Relaxed structures: P21/c ZrO2(11-1) on P2/c InTaO4(11-1)

1 cell of ZrO2(11-1) on 1 of InTaO4(11-1), with [101] along [101]; the film is strained by +4.1% and +2.6% in the plane and −2.5% along its normal. The learned potential PET-MAD placed the film on the substrate, for up to three pairs of terminations. DFT then relaxed up to 6 Å on each side of the interface, with the rest of the substrate held and the rest of the film rigid, and the same atoms of each slab alone.

The interface (12 In, 96 O, 12 Ta and 24 Zr atoms), relaxed in r2SCAN+rVV10:
144
Lattice="6.992 0 0 3.2638 6.7951 0 0 0 50.4" pbc="T T F"
O 2.046 0.808 7.162
O 4.726 0.905 7.286
O 7.123 2.926 7.415
In 5.138 2.872 7.976
O 3.05 3.401 7.987
O 5.322 5.087 7.994
Ta 6.765 6.567 8.103
Ta 1.534 2.198 8.313
In 3.319 5.516 8.528
O 8.195 5.458 8.856
O 7.218 0.721 9.193
O 3.014 0.87 9.512
O 5.347 2.683 10.1
O 8.118 2.791 10.236
O 3.483 4.798 10.551
Ta 6.787 1.381 11.005
In 8.376 4.736 11.008
O 6.299 5.239 11.17
O 5.368 0.139 11.305
Ta 4.912 3.993 11.505
In 3.288 0.632 11.557
O 1.178 0.56 12.001
O 3.494 2.603 12.249
O 6.291 2.708 12.419
O 8.622 4.545 13.148
O 4.427 4.65 13.318
O 6.747 6.705 13.575
Ta 3.028 3.243 14.069
In 4.66 6.618 14.083
O 6.302 0.316 14.233
O 1.619 2.018 14.371
In 6.524 2.512 14.521
Ta 8.156 5.887 14.535
O 4.438 2.425 15.029
O 6.758 4.479 15.286
O 2.562 4.584 15.457
O 4.894 6.421 16.185
O 7.69 6.526 16.355
O 6.747 1.786 16.612
In 4.66 1.699 17.121
Ta 6.292 5.119 17.107
O 2.574 2.192 17.271
O 4.882 3.894 17.409
Ta 1.164 0.967 17.573
In 2.796 4.388 17.559
O 7.702 4.301 18.067
O 10.022 6.355 18.324
O 5.826 6.46 18.494
O 4.894 1.502 19.223
O 7.693 1.604 19.39
O 3.019 3.665 19.652
Ta 6.292 0.192 20.147
In 7.926 3.565 20.159
O 5.841 4.073 20.301
O 8.144 5.764 20.448
Ta 4.436 2.85 20.596
In 6.063 6.26 20.593
O 3.982 6.171 21.084
O 3.049 1.431 21.358
O 5.844 1.548 21.522
O 8.127 3.317 22.25
O 3.998 3.467 22.435
O 6.238 5.565 22.704
Ta 2.607 2.016 23.19
In 4.148 5.445 23.173
O 9.116 5.936 23.267
O 1.203 0.789 23.52
In 6.105 1.481 23.612
Ta 7.681 4.708 23.607
O 4.017 1.236 24.164
O 2.178 3.448 24.466
O 6.295 3.453 24.46
O 7.519 5.386 25.447
O 6.306 0.797 25.555
O 4.042 5.082 25.983
O 2.37 1.382 26.227
Zr 4.348 0.503 26.346
Zr 2.677 3.39 26.526
Zr 5.986 4.12 26.495
O 4.577 2.581 26.698
Zr 0.76 0.227 26.823
O 7.598 3.093 27.223
O 6.088 6.031 27.412
O 9.046 6.619 27.728
O 2.741 3.445 28.531
O 0.99 0.651 28.873
O 5.653 3.957 28.883
Zr 7.725 3.121 29.346
O 3.955 0.889 29.606
Zr 5.85 6.027 29.554
O 7.841 5.104 29.696
Zr 9.244 6.699 29.752
Zr 4.13 2.923 29.969
O 3.817 5.325 30.343
O 6.196 1.943 30.438
O 2.123 2.76 30.849
O 6.045 5.707 31.548
O 8.967 6.494 31.95
O 4.368 3.175 32.062
Zr 4.05 5.544 32.425
O 0.949 0.805 32.621
Zr 5.922 1.766 32.651
Zr 2.304 2.408 32.833
O 7.277 3.368 32.863
Zr 7.44 5.425 33.06
O 3.857 0.998 33.422
O 2.522 4.475 33.534
O 5.444 5.261 33.937
O 6.103 1.413 34.635
O 2.032 2.2 35.038
O 7.69 5.676 35.15
Zr 4.108 1.25 35.513
O 4.27 3.306 35.709
Zr 2.252 4.267 35.739
Zr 5.625 4.909 35.921
O 3.607 5.869 35.95
Zr 7.497 1.131 36.147
O 7.179 3.499 36.51
O 2.58 0.181 36.622
O 5.502 0.967 37.024
O 2.433 3.914 37.723
O 5.354 4.701 38.126
O 0.767 1.405 38.217
Zr 7.437 3.741 38.588
O 7.598 5.78 38.781
Zr 5.562 6.785 38.805
Zr 5.702 0.561 39.03
O 3.67 1.573 39.017
Zr 3.84 3.632 39.214
O 3.543 6.049 39.612
O 5.906 2.664 39.721
O 1.839 3.391 40.128
O 5.795 6.407 40.778
O 5.413 0.429 41.182
O 4.131 3.97 41.239
Zr 5.569 2.446 41.799
Zr 3.809 6.243 41.829
O 7.582 1.543 42.149
Zr 2.08 3.164 42.075
O 6.939 4.013 42.207
Zr 7.026 6.072 42.298
O 3.724 1.871 42.652
O 9.205 5.142 42.705
O 5.291 6.066 43.214

The strained slab of P21/c ZrO2(11-1) alone (48 O and 24 Zr atoms), relaxed in r2SCAN+rVV10:
72
Lattice="6.992 0 0 3.2638 6.7951 0 0 0 32" pbc="T T F"
O 6.228 0.577 7.082
O 2.32 1.508 7.59
O 7.796 4.803 7.648
Zr 4.476 0.572 7.994
O 4.58 2.644 8.069
Zr 2.454 3.495 8.207
O 3.938 5.119 8.163
Zr 0.703 0.424 8.458
Zr 5.949 4.208 8.487
O 7.401 2.691 9.042
O 6.109 6.233 9.11
O 5.719 0.278 9.517
O 2.698 3.258 10.155
O 5.626 3.992 10.56
O 0.986 0.62 10.688
Zr 7.688 3.014 11.073
O 7.864 5.08 11.263
Zr 5.828 6.102 11.256
O 3.919 0.879 11.504
Zr 9.222 6.667 11.483
Zr 4.091 2.922 11.699
O 3.769 5.253 12.064
O 6.155 1.968 12.162
O 2.105 2.746 12.561
O 6.028 5.692 13.26
O 8.949 6.48 13.663
O 4.35 3.161 13.775
Zr 4.033 5.529 14.138
O 0.931 0.79 14.334
Zr 5.905 1.751 14.364
Zr 2.286 2.393 14.546
O 7.26 3.353 14.575
Zr 7.422 5.411 14.772
O 3.84 0.983 15.134
O 2.505 4.46 15.247
O 5.427 5.246 15.649
O 6.085 1.398 16.348
O 2.015 2.185 16.751
O 7.672 5.662 16.863
Zr 4.09 1.235 17.226
O 4.253 3.291 17.422
Zr 2.234 4.252 17.452
Zr 5.608 4.894 17.634
O 3.589 5.854 17.663
Zr 7.48 1.117 17.86
O 7.161 3.484 18.222
O 2.562 0.166 18.335
O 5.484 0.952 18.737
O 2.415 3.899 19.436
O 5.336 4.686 19.838
O 0.75 1.39 19.929
Zr 7.419 3.726 20.3
O 7.581 5.765 20.494
Zr 5.545 6.77 20.518
Zr 5.684 0.547 20.742
O 3.652 1.559 20.729
Zr 3.823 3.618 20.927
O 3.525 6.035 21.324
O 5.888 2.649 21.433
O 1.822 3.377 21.841
O 5.777 6.392 22.491
O 5.395 0.414 22.895
O 4.113 3.955 22.952
Zr 5.551 2.431 23.512
Zr 3.791 6.228 23.542
Zr 2.062 3.149 23.788
O 7.564 1.528 23.861
O 6.921 3.999 23.92
Zr 7.008 6.058 24.01
O 3.707 1.856 24.365
O 9.187 5.128 24.417
O 5.273 6.052 24.926
